Relaxed structures from a DFT study of an O vacancy in a stack of amorphous SiO2 between TaN(001) electrodes with 4.0 more O per nm²

They can include metastable forms and reference structures, such as a clean host or a free molecule. Learned potentials proposed many of the starting structures, and made any amorphous part.

A periodic cell (N65O103Si47Ta65, net moment 1 μB), relaxed in r2SCAN:
280
Lattice="11.2093 0 0 0 11.2093 0 0.1542 0.5646 28.8184" pbc="T T T"
Ta 10.733 2.921 0.037
Ta 9.889 7.316 0.044
N 0.869 7.6 0.038
N 6.869 11.151 0.006
N 11.196 0.736 0.068
N 8.584 2.37 0.066
N 1.686 3.258 0.061
N 5.991 4.193 0.073
N 10.252 5.074 0.14
N 3.332 5.961 0.092
N 7.676 6.833 0.116
Ta 7.174 8.949 0.122
Ta 9.082 0.228 0.244
Ta 2.205 1.058 0.199
N 8.147 4.723 1.636
Ta 5.154 8.605 2.038
Ta 4.132 1.713 2.139
N 6.386 2.029 2.107
N 4.003 3.919 2.095
N 1.095 5.311 2.081
N 5.48 6.385 2.138
Ta 9.525 9.508 2.147
Ta 2.568 10.268 2.067
N 10.791 2.878 2.193
Ta 1.858 3.276 2.234
Ta 3.203 5.953 2.237
N 9.874 7.285 2.208
N 3.005 8.114 2.196
Ta 6.74 10.935 2.209
N 8.794 0.46 2.298
Ta 11.013 0.628 2.275
N 1.949 1.129 2.349
Ta 8.53 2.66 2.298
Ta 6.161 4.254 2.298
Ta 10.152 5.032 2.309
Ta 7.716 6.682 2.335
Ta 0.915 7.513 2.274
N 7.403 8.845 2.272
N 0.5 9.735 2.303
N 4.631 10.777 2.293
N 4.393 1.564 4.316
Ta 6.454 2.239 4.281
Ta 10.569 2.981 4.292
Ta 3.744 3.694 4.268
Ta 1.267 5.61 4.271
Ta 5.674 6.366 4.295
Ta 9.782 7.065 4.315
N 4.991 8.438 4.272
N 2.533 10.257 4.341
N 0.031 0.926 4.414
N 1.534 3.432 4.446
Ta 8.13 4.664 4.42
N 3.495 5.888 4.434
N 9.363 9.262 4.392
N 6.886 11.235 4.35
Ta 9.106 0.248 4.452
N 8.547 2.432 4.547
N 0.637 7.753 4.459
Ta 2.848 8.008 4.547
Ta 7.152 8.998 4.488
Ta 4.74 10.594 4.519
Ta 2.197 1.307 4.568
N 5.897 4.276 4.574
Ta 0.291 9.919 4.56
N 10.332 5.05 4.683
N 7.709 6.84 4.653
Ta 4.066 1.698 6.513
N 6.272 1.976 6.491
N 3.818 3.899 6.549
Ta 5.252 8.677 6.517
Ta 6.737 10.996 6.539
N 8.835 0.458 6.57
Ta 11.038 0.607 6.581
Ta 1.782 3.252 6.622
N 8.142 4.645 6.604
Ta 3.248 6.076 6.623
Ta 0.961 7.591 6.618
Ta 9.415 9.515 6.631
Ta 2.361 10.253 6.571
N 1.92 1.116 6.718
N 10.708 2.852 6.727
N 1.209 5.423 6.675
N 5.509 6.421 6.689
N 9.909 7.228 6.68
N 3.107 8.24 6.659
N 7.413 8.826 6.688
N 4.522 10.769 6.673
Ta 8.417 2.562 6.787
Ta 5.939 4.207 6.814
N 0.322 9.652 6.819
Ta 10.343 5.021 6.936
Ta 7.714 6.704 6.911
Ta 6.464 2.261 8.646
N 4.236 1.694 8.658
N 5.062 8.575 8.697
N 2.451 10.288 8.741
N 6.775 11.203 8.688
Ta 8.969 0.202 8.761
N 11.119 0.75 8.783
N 1.742 3.355 8.822
Ta 8.217 4.722 8.822
N 3.375 5.968 8.758
Ta 9.837 7.179 8.793
N 0.798 7.608 8.817
Ta 2.855 8.124 8.774
N 9.377 9.286 8.81
Ta 4.748 10.681 8.788
Ta 2.108 1.276 8.87
N 8.621 2.495 8.942
Ta 4.023 3.889 8.866
Ta 7.169 8.969 8.896
Ta 10.705 2.992 9.004
Ta 1.134 5.382 9.028
Ta 5.59 6.443 8.956
Ta 0.298 9.868 9.001
N 6.136 4.373 9.088
N 7.722 6.878 9.169
N 10.243 5.11 9.281
O 3.035 8.423 10.705
O 4.608 10.962 10.712
O 8.658 11.291 10.652
O 2.392 1.225 10.774
O 4.163 3.795 10.809
O 6.763 9.096 10.82
O 5.144 6.831 10.94
O 0.063 9.57 10.903
O 10.942 2.503 10.956
O 1.548 5.397 10.955
Si 3.638 0.677 11.631
O 9.312 7.845 11.608
Si 3.989 7.627 11.693
O 6.726 3.29 11.828
O 9.153 4.028 11.796
Si 5.098 3.296 12.009
Si 10.357 9.057 12.127
Si 10.02 2.714 12.239
Si 8.458 11.313 12.224
O 7.462 5.822 12.31
Si 6.42 9.352 12.347
O 4.555 1.807 12.355
Si 1.884 5.645 12.502
Si 7.792 4.262 12.636
O 8.896 1.579 12.655
O 3.029 6.824 12.703
Si 8.274 7.148 12.725
O 6.948 10.842 12.732
O 4.716 8.945 12.805
O 9.495 10.222 12.834
O 3.002 10.944 12.785
O 5.075 4.342 13.235
O 0.467 5.907 13.22
O 7.19 8.241 13.232
O 11.2 8.415 13.354
O 2.516 4.505 13.465
O 10.59 2.982 13.763
Si 3.601 9.914 13.838
O 9.252 6.732 13.934
Si 10.848 6.977 14.046
O 8.201 3.974 14.207
Si 3.892 4.52 14.302
O 2.381 9.139 14.581
Si 9.475 3.196 14.949
O 4.429 10.706 14.974
O 3.81 3.17 15.186
O 4.427 5.738 15.242
Si 1.277 10.05 15.509
O 8.872 1.831 15.621
O 6.322 2.209 15.649
O 11.148 6.902 15.619
O 10.21 3.948 16.209
Si 4.918 2.717 16.261
O 11.243 9.326 16.294
Si 7.542 1.54 16.484
Si 3.905 11.093 16.504
O 2.312 10.765 16.59
Si 10.532 7.902 16.741
O 7.209 11.167 16.674
Si 4.963 5.63 16.789
O 8.892 7.758 16.796
O 4.241 1.411 16.949
O 6.277 6.598 17.034
O 5.302 4.057 17.113
O 4.787 10.156 17.468
Si 10.948 3.622 17.632
O 3.602 5.949 17.622
O 1.194 4.409 17.736
Si 7.512 7.508 17.68
O 11.075 1.976 17.761
Si 6.343 10.418 17.849
O 7.616 2.186 17.997
O 6.966 8.967 18.066
O 11.134 7.508 18.156
Si 2.475 5.158 18.489
O 2.102 1.704 18.898
O 10.024 4.105 18.893
Si 0.588 1.181 18.992
O 7.955 6.832 19.069
O 6.375 11.406 19.129
O 3.312 4.008 19.277
O 0.614 10.784 19.258
Si 7.252 1.535 19.448
O 1.898 6.318 19.45
Si 0.516 7.139 19.603
Si 2.885 2.61 19.964
O 8.614 1.049 20.181
O 10.699 6.167 20.33
O 4.087 1.632 20.394
O 11.136 1.713 20.364
Si 9.912 4.779 20.372
O 6.424 2.528 20.461
O 0.684 8.472 20.463
Si 8.003 6.715 20.681
Si 0.55 10.045 20.739
O 8.401 5.152 20.87
O 7.797 9.999 21.101
O 1.939 3.049 21.216
O 6.705 7.482 21.403
O 10.347 10.5 21.402
Si 8.881 11.181 21.365
Si 5.253 1.928 21.464
Si 0.399 2.68 21.546
O 10.59 3.914 21.542
O 9.026 7.727 21.512
O 1.769 10.344 21.791
Si 7.747 8.65 21.986
O 6.065 0.788 22.277
O 4.356 2.587 22.683
O 8.598 0.688 22.81
O 0.295 1.925 22.946
Si 2.299 10.236 23.336
Si 7.158 1.025 23.469
O 7.67 9.212 23.491
O 3.522 11.326 23.491
Si 3.756 1.682 23.936
O 2.848 8.797 23.878
O 7.142 2.531 24.093
O 0.999 10.498 24.257
Si 0.762 2.235 24.453
O 2.339 1.987 24.614
O 0.741 3.823 24.713
O 6.695 11.294 24.682
O 8.589 7.53 24.915
O 5.764 4.594 25.026
O 3.989 6.652 24.97
O 5.135 9.096 25.006
Si 8.396 9.125 24.952
O 9.693 10.089 25.032
O 4.789 2.047 25.119
Si 3.747 8.262 25.133
O 10.459 5.755 25.177
Si 6.092 3.013 25.259
O 11.055 1.262 25.388
Si 11.114 10.825 25.387
Si 5.987 10.268 25.704
Si 0.263 4.753 25.922
Si 4.846 5.62 25.901
Si 9.355 6.606 25.956
O 7.387 9.508 26.246
O 3.127 8.541 26.633
O 8.399 5.545 26.714
O 6.663 2.759 26.764
O 1.258 5.685 26.824
O 0.376 10.371 26.85
O 5.137 11.041 26.802
O 3.993 4.619 26.866
O 5.695 6.622 26.873
O 10.805 3.688 26.957
O 10.033 7.661 26.971
Ta 8.242 4.93 28.506
Ta 3.17 8.719 28.553
N 5.285 8.969 28.586
N 2.66 10.749 28.632
N 4.442 2.115 28.715
Ta 6.505 2.594 28.684
Ta 1.365 6.008 28.728
N 9.467 9.934 28.736
Ta 3.938 4.299 28.779
Ta 5.785 6.946 28.761
Ta 0.447 10.293 28.783
Ta 4.877 11.091 28.758

A periodic cell (N65O103Si47Ta65), relaxed in r2SCAN:
280
Lattice="11.2093 0 0 0 11.2093 0 0.1542 0.5646 28.8184" pbc="T T T"
Ta 10.756 2.918 0.036
Ta 9.892 7.291 0.047
N 0.878 7.595 0.047
N 0.001 0.731 0.072
N 8.605 2.36 0.064
N 1.702 3.244 0.062
N 6.001 4.185 0.076
N 3.357 5.958 0.1
N 7.694 6.816 0.11
Ta 7.195 8.944 0.114
Ta 9.096 0.208 0.237
Ta 2.219 1.039 0.204
N 10.271 5.063 0.151
N 8.169 4.702 1.632
Ta 5.179 8.59 2.034
N 6.411 2.012 2.11
N 4.025 3.905 2.1
N 1.114 5.293 2.092
N 5.506 6.367 2.136
Ta 9.545 9.485 2.142
Ta 2.598 10.259 2.069
Ta 4.156 1.697 2.153
N 10.813 2.862 2.2
Ta 1.88 3.256 2.237
Ta 3.231 5.94 2.243
N 9.904 7.263 2.219
N 3.03 8.103 2.2
Ta 6.775 10.919 2.195
N 8.828 0.446 2.293
Ta 11.043 0.611 2.273
Ta 8.554 2.644 2.295
Ta 6.185 4.236 2.299
Ta 10.171 5.015 2.316
Ta 7.741 6.66 2.331
Ta 0.953 7.492 2.273
N 7.424 8.822 2.27
N 0.525 9.713 2.289
N 4.666 10.762 2.294
N 1.976 1.114 2.357
N 4.426 1.529 4.329
Ta 6.484 2.207 4.287
Ta 10.605 2.95 4.301
Ta 3.786 3.661 4.273
Ta 1.312 5.581 4.276
Ta 5.708 6.343 4.297
Ta 9.82 7.029 4.337
N 5.031 8.409 4.26
N 2.561 10.237 4.334
N 6.918 11.205 4.343
N 0.068 0.901 4.41
Ta 8.165 4.631 4.421
N 3.538 5.855 4.441
N 0.678 7.731 4.427
N 9.397 9.228 4.378
Ta 9.141 0.214 4.454
N 8.581 2.396 4.536
N 1.575 3.403 4.454
Ta 7.183 8.972 4.489
Ta 0.32 9.899 4.535
Ta 4.771 10.557 4.518
Ta 2.234 1.283 4.585
N 5.936 4.247 4.576
N 7.744 6.813 4.633
Ta 2.895 7.99 4.558
N 10.375 5.012 4.682
Ta 4.115 1.667 6.525
N 6.325 1.939 6.494
Ta 5.301 8.629 6.509
Ta 6.793 10.957 6.532
N 8.891 0.433 6.567
Ta 11.098 0.585 6.574
Ta 1.819 3.209 6.633
N 3.864 3.857 6.564
N 8.191 4.603 6.595
Ta 3.285 6.019 6.619
N 9.986 7.2 6.644
Ta 1.011 7.555 6.581
Ta 9.459 9.481 6.608
Ta 2.444 10.16 6.559
N 1.994 1.046 6.738
N 10.763 2.816 6.74
N 1.26 5.386 6.682
N 5.579 6.381 6.697
N 3.171 8.158 6.702
N 7.454 8.782 6.68
N 4.588 10.731 6.681
Ta 8.465 2.536 6.783
Ta 5.979 4.173 6.818
N 0.377 9.625 6.773
Ta 10.4 4.981 6.945
Ta 7.833 6.657 6.883
N 4.285 1.644 8.668
Ta 6.504 2.223 8.655
N 5.163 8.525 8.685
N 2.513 10.235 8.738
N 6.817 11.162 8.686
Ta 9.007 0.174 8.76
N 11.17 0.702 8.771
Ta 8.277 4.647 8.816
N 3.406 5.911 8.755
Ta 9.841 7.14 8.8
N 0.872 7.565 8.769
Ta 2.925 8.095 8.832
N 9.454 9.259 8.792
Ta 4.784 10.623 8.812
Ta 2.163 1.227 8.892
N 8.681 2.441 8.923
N 1.789 3.316 8.854
Ta 4.064 3.834 8.897
Ta 7.274 8.961 8.889
Ta 0.377 9.817 8.949
Ta 10.772 2.952 9.038
Ta 5.622 6.351 8.978
N 6.188 4.314 9.087
Ta 1.177 5.356 9.081
N 7.712 6.818 9.105
N 10.283 5.075 9.289
O 8.736 11.315 10.632
O 3.157 8.31 10.698
O 4.609 10.845 10.716
O 2.428 1.098 10.781
O 4.194 3.686 10.831
O 7.045 9.032 10.769
O 0.195 9.518 10.835
O 5.199 6.672 10.851
O 10.997 2.457 10.985
O 1.478 5.468 11.029
O 9.508 7.686 11.447
Si 3.629 0.498 11.69
O 6.726 3.158 11.74
O 9.132 3.891 11.742
Si 4.19 7.606 11.728
Si 5.107 3.132 12.033
Si 10.482 8.946 12.025
O 7.537 5.744 12.189
Si 8.547 11.216 12.21
Si 10.047 2.644 12.264
Si 6.599 9.195 12.315
O 4.542 1.652 12.38
Si 2.013 5.653 12.549
O 5.066 8.722 12.543
Si 7.761 4.168 12.559
Si 8.473 6.997 12.606
O 8.998 1.458 12.708
O 3.201 6.768 12.687
O 9.601 10.097 12.715
O 7.061 10.721 12.699
O 2.92 10.756 12.796
O 7.518 8.161 13.164
O 5.201 4.117 13.31
O 2.687 4.376 13.282
O 0.116 8.345 13.253
O 0.811 5.923 13.592
O 10.549 3.003 13.793
O 9.475 6.511 13.763
O 8.122 3.925 14.14
Si 10.982 7.005 14.111
Si 3.955 4.461 14.276
Si 2.496 10.74 14.34
Si 9.385 3.201 14.941
O 4.456 5.753 15.125
O 2.14 9.307 15.133
O 3.698 11.46 15.19
O 3.723 3.253 15.317
O 8.742 1.864 15.631
O 10.985 7.228 15.698
O 6.156 2.25 15.802
Si 1.054 10.339 15.93
O 10.074 3.982 16.208
Si 4.807 2.86 16.446
O 10.861 9.692 16.447
Si 7.438 1.6 16.545
Si 4.846 5.754 16.715
O 7.118 11.229 16.747
O 8.628 7.99 16.762
Si 10.258 8.187 16.784
Si 3.547 11.475 16.822
O 6.093 6.778 16.987
O 1.992 11.028 17.14
O 5.262 4.24 17.18
O 4.059 1.733 17.339
O 3.416 6.027 17.438
O 4.593 10.42 17.453
Si 10.818 3.673 17.632
O 1.041 4.492 17.684
Si 7.287 7.677 17.676
O 10.967 2.031 17.794
Si 6.146 10.563 17.884
O 7.568 2.266 18.045
O 10.788 7.779 18.231
O 6.669 9.079 18.15
Si 2.306 5.307 18.377
O 9.911 4.157 18.902
O 1.968 1.873 19
O 7.781 6.938 19.02
Si 0.484 1.279 19.055
O 1.731 6.551 19.223
O 6.231 11.542 19.177
O 3.126 4.229 19.282
O 0.509 10.89 19.354
Si 7.177 1.625 19.49
Si 0.34 7.289 19.56
Si 2.76 2.831 20.005
O 8.537 1.099 20.198
O 10.645 6.212 20.302
O 11.021 1.827 20.418
O 4.002 1.892 20.409
Si 9.808 4.856 20.368
O 6.388 2.638 20.52
O 0.579 8.546 20.515
Si 7.878 6.799 20.625
O 8.289 5.245 20.817
Si 0.468 10.118 20.803
O 7.711 10.072 21.116
O 1.817 3.232 21.276
O 6.613 7.556 21.414
O 8.939 7.796 21.427
Si 8.807 11.242 21.385
Si 5.18 2.053 21.488
O 10.27 10.563 21.483
Si 0.286 2.804 21.589
O 10.44 4.009 21.583
O 1.72 10.394 21.825
Si 7.683 8.707 21.971
O 5.97 0.861 22.264
O 8.517 0.741 22.827
O 4.292 2.647 22.752
O 0.209 2.013 22.976
Si 2.274 10.264 23.356
Si 7.068 1.061 23.457
O 7.659 9.23 23.494
O 3.508 11.34 23.519
O 2.815 8.817 23.892
Si 3.714 1.699 23.975
O 7.072 2.557 24.098
O 0.979 10.529 24.28
Si 0.721 2.263 24.475
O 2.283 1.958 24.642
O 0.768 3.852 24.74
O 6.61 11.309 24.655
O 8.58 7.548 24.928
Si 8.383 9.143 24.948
O 5.735 4.611 25.034
O 3.953 6.657 24.98
O 5.116 9.084 25.01
O 9.675 10.108 25.047
Si 3.719 8.268 25.133
O 4.733 2.071 25.173
O 10.468 5.774 25.179
Si 6.044 3.03 25.275
O 11.011 1.288 25.41
Si 11.089 10.852 25.4
Si 5.956 10.273 25.693
Si 0.275 4.784 25.935
Si 4.821 5.634 25.908
Si 9.356 6.616 25.953
O 7.369 9.537 26.234
O 3.117 8.544 26.642
O 8.406 5.547 26.711
O 6.651 2.769 26.768
O 1.269 5.707 26.84
O 5.112 11.038 26.803
O 3.983 4.624 26.879
O 5.687 6.626 26.873
O 0.367 10.385 26.856
O 10.811 3.711 26.965
O 10.045 7.657 26.976
Ta 8.244 4.922 28.498
Ta 3.185 8.71 28.556
N 5.303 8.962 28.583
N 2.668 10.733 28.64
N 4.459 2.111 28.732
Ta 6.531 2.584 28.681
Ta 1.392 6.006 28.747
N 9.483 9.914 28.729
Ta 3.947 4.291 28.785
Ta 5.803 6.94 28.76
Ta 0.452 10.282 28.781
Ta 4.886 11.083 28.756
N 7.038 11.707 28.808

A periodic cell (N65O103Si47Ta65, net moment 2 μB), relaxed in r2SCAN:
280
Lattice="11.2093 0 0 0 11.2093 0 0.1542 0.5646 28.8184" pbc="T T T"
Ta 10.771 2.928 0.03
Ta 9.903 7.297 0.04
N 0.891 7.604 0.042
N 0.012 0.738 0.065
N 8.62 2.368 0.055
N 1.715 3.253 0.053
N 6.014 4.194 0.067
N 10.285 5.072 0.145
N 3.372 5.968 0.091
N 7.708 6.824 0.1
Ta 7.211 8.956 0.107
Ta 9.107 0.217 0.229
Ta 2.232 1.049 0.194
N 8.184 4.709 1.621
Ta 5.195 8.601 2.032
Ta 4.171 1.708 2.141
N 6.425 2.021 2.099
N 4.039 3.917 2.093
N 1.128 5.302 2.086
N 5.52 6.376 2.126
Ta 9.558 9.494 2.135
Ta 2.611 10.267 2.06
N 10.828 2.872 2.191
Ta 1.895 3.266 2.228
Ta 3.244 5.95 2.233
N 9.917 7.272 2.213
N 3.045 8.112 2.192
Ta 6.785 10.929 2.182
N 8.84 0.455 2.283
Ta 11.057 0.622 2.269
N 1.99 1.123 2.347
Ta 8.569 2.652 2.287
Ta 6.2 4.245 2.289
Ta 10.185 5.026 2.308
Ta 7.755 6.666 2.322
Ta 0.967 7.502 2.267
N 7.439 8.829 2.262
N 0.537 9.723 2.284
N 4.676 10.773 2.284
N 4.443 1.539 4.313
Ta 6.5 2.218 4.277
Ta 10.619 2.963 4.287
Ta 3.798 3.67 4.263
Ta 1.324 5.59 4.267
Ta 5.722 6.352 4.287
Ta 9.835 7.04 4.335
N 5.045 8.417 4.251
N 2.575 10.242 4.324
N 6.932 11.217 4.334
Ta 9.155 0.227 4.442
N 0.082 0.915 4.409
N 1.588 3.412 4.447
Ta 8.18 4.642 4.414
N 3.55 5.864 4.431
N 0.694 7.744 4.42
N 9.411 9.241 4.369
N 8.597 2.41 4.532
Ta 7.195 8.986 4.48
Ta 0.333 9.912 4.529
Ta 4.785 10.566 4.506
Ta 2.25 1.29 4.576
N 5.95 4.257 4.565
N 7.756 6.827 4.619
Ta 2.91 7.997 4.553
N 10.389 5.023 4.68
Ta 4.131 1.674 6.507
N 6.34 1.956 6.483
Ta 5.312 8.64 6.498
Ta 6.816 10.969 6.524
N 8.908 0.449 6.557
Ta 11.11 0.6 6.572
Ta 1.835 3.227 6.625
N 3.876 3.867 6.551
N 8.204 4.616 6.587
Ta 3.3 6.036 6.61
N 10 7.215 6.632
Ta 1.026 7.561 6.574
Ta 9.48 9.496 6.601
Ta 2.468 10.205 6.551
N 2.001 1.077 6.736
N 10.778 2.832 6.75
N 1.274 5.396 6.676
N 5.59 6.395 6.683
N 3.175 8.187 6.693
N 7.472 8.794 6.664
N 4.615 10.746 6.669
Ta 8.481 2.55 6.783
Ta 5.987 4.189 6.805
N 0.405 9.639 6.756
Ta 10.413 4.996 6.943
Ta 7.848 6.67 6.868
N 4.297 1.657 8.646
Ta 6.524 2.232 8.646
N 5.177 8.537 8.674
N 2.536 10.252 8.731
N 6.838 11.179 8.681
Ta 9.023 0.185 8.756
N 11.189 0.716 8.771
N 1.799 3.333 8.844
Ta 8.286 4.655 8.805
N 3.415 5.927 8.751
Ta 9.854 7.144 8.795
N 0.887 7.578 8.759
Ta 2.943 8.101 8.82
N 9.471 9.267 8.778
Ta 4.805 10.636 8.804
Ta 2.175 1.233 8.897
N 8.7 2.451 8.928
Ta 4.076 3.849 8.879
Ta 7.288 8.981 8.868
Ta 0.394 9.831 8.926
Ta 5.636 6.357 8.963
Ta 10.788 2.958 9.053
N 6.203 4.321 9.074
Ta 1.179 5.377 9.08
N 7.721 6.83 9.083
N 10.289 5.076 9.289
O 8.767 11.311 10.632
O 3.18 8.321 10.688
O 4.65 10.875 10.698
O 2.471 1.133 10.769
O 4.223 3.689 10.809
O 5.215 6.668 10.841
O 7.068 9.035 10.751
O 0.221 9.523 10.81
O 11.028 2.452 11.004
O 1.447 5.511 11.037
O 9.529 7.671 11.398
Si 3.669 0.522 11.682
O 6.759 3.157 11.723
Si 4.208 7.603 11.714
O 9.174 3.87 11.773
Si 5.141 3.144 12.01
Si 10.52 8.92 11.989
O 7.568 5.723 12.151
Si 8.59 11.187 12.21
Si 10.084 2.623 12.294
Si 6.632 9.18 12.298
O 4.589 1.667 12.372
Si 2.012 5.665 12.548
O 5.095 8.715 12.529
Si 7.79 4.155 12.556
Si 8.505 6.976 12.563
O 9.049 1.42 12.727
O 3.208 6.777 12.677
O 9.634 10.052 12.705
O 7.102 10.698 12.703
O 2.951 10.794 12.758
O 7.549 8.132 13.135
O 2.702 4.354 13.199
O 0.174 8.261 13.166
O 5.222 4.132 13.287
O 0.873 5.904 13.678
O 9.509 6.476 13.714
O 10.549 2.982 13.842
O 8.115 3.909 14.145
Si 10.997 6.99 14.101
Si 3.944 4.429 14.225
Si 2.827 10.199 14.25
O 1.254 10.257 14.718
Si 9.36 3.177 14.968
O 4.393 5.719 15.104
O 3.696 3.196 15.232
O 3.689 11.198 15.222
O 8.698 1.837 15.643
O 10.949 7.3 15.673
O 6.118 2.23 15.772
Si 0.589 10.758 16.123
O 10.009 3.971 16.251
Si 4.748 2.813 16.392
Si 7.379 1.573 16.541
Si 4.774 5.715 16.694
O 10.699 9.67 16.675
O 8.547 7.899 16.773
Si 10.174 8.131 16.834
O 7.016 11.21 16.755
Si 3.484 11.392 16.823
O 6.009 6.745 16.978
O 5.166 4.194 17.15
O 1.915 11.034 17.106
O 3.991 1.675 17.256
O 3.347 6.017 17.406
O 4.5 10.379 17.567
Si 10.756 3.694 17.68
O 0.988 4.494 17.704
Si 7.202 7.628 17.683
O 10.898 2.056 17.866
Si 6.076 10.537 17.92
O 7.504 2.251 18.036
O 6.615 9.05 18.152
O 10.665 7.569 18.25
Si 2.261 5.308 18.378
O 1.929 1.898 19.016
O 9.879 4.191 18.965
O 7.651 6.876 19.036
Si 0.445 1.307 19.106
O 1.708 6.559 19.226
O 6.192 11.527 19.2
O 3.102 4.243 19.277
O 0.486 10.914 19.358
Si 7.136 1.617 19.489
Si 0.294 7.24 19.584
Si 2.725 2.859 20.017
O 8.514 1.1 20.173
O 3.964 1.916 20.424
O 10.703 6.164 20.447
O 11.002 1.814 20.486
O 6.357 2.634 20.523
Si 9.79 4.854 20.454
O 0.525 8.557 20.453
Si 7.819 6.797 20.635
Si 0.434 10.114 20.791
O 8.271 5.263 20.875
O 7.664 10.095 21.118
O 1.774 3.286 21.274
O 8.907 7.827 21.352
Si 8.781 11.251 21.369
Si 5.147 2.066 21.501
O 6.585 7.561 21.462
O 10.233 10.55 21.47
Si 0.27 2.806 21.642
O 10.368 3.96 21.664
O 1.687 10.365 21.819
Si 7.668 8.724 21.961
O 5.941 0.881 22.286
O 8.506 0.767 22.804
O 4.256 2.664 22.765
O 0.275 1.99 23.014
Si 2.253 10.269 23.348
Si 7.065 1.079 23.455
O 7.686 9.24 23.485
O 3.473 11.362 23.497
O 2.807 8.83 23.892
Si 3.707 1.704 23.995
O 7.084 2.574 24.093
O 0.964 10.542 24.275
Si 0.747 2.262 24.522
O 2.305 1.951 24.734
O 0.791 3.859 24.741
O 6.636 11.315 24.655
O 8.596 7.555 24.921
Si 8.391 9.149 24.946
O 5.737 4.621 25.024
O 3.962 6.672 24.973
O 5.117 9.105 24.988
Si 3.724 8.284 25.126
O 9.674 10.125 25.06
O 4.761 2.063 25.166
O 10.485 5.783 25.169
Si 6.056 3.043 25.271
O 11.014 1.296 25.442
Si 11.09 10.859 25.411
Si 5.966 10.28 25.686
Si 0.293 4.798 25.93
Si 4.827 5.647 25.9
Si 9.371 6.623 25.945
O 7.37 9.531 26.229
O 3.132 8.557 26.638
O 8.421 5.553 26.7
O 6.666 2.786 26.762
O 1.285 5.723 26.834
O 5.121 11.043 26.796
O 3.991 4.635 26.871
O 5.698 6.636 26.864
O 0.385 10.38 26.855
O 10.825 3.725 26.959
O 10.06 7.663 26.969
Ta 8.255 4.928 28.488
Ta 3.199 8.722 28.553
N 5.318 8.972 28.581
N 2.679 10.744 28.631
N 4.471 2.12 28.719
Ta 6.543 2.591 28.675
Ta 1.406 6.018 28.742
N 9.498 9.922 28.72
Ta 4.896 11.094 28.748
Ta 3.959 4.299 28.778
Ta 5.817 6.948 28.751
Ta 0.466 10.289 28.78
N 7.051 11.714 28.793
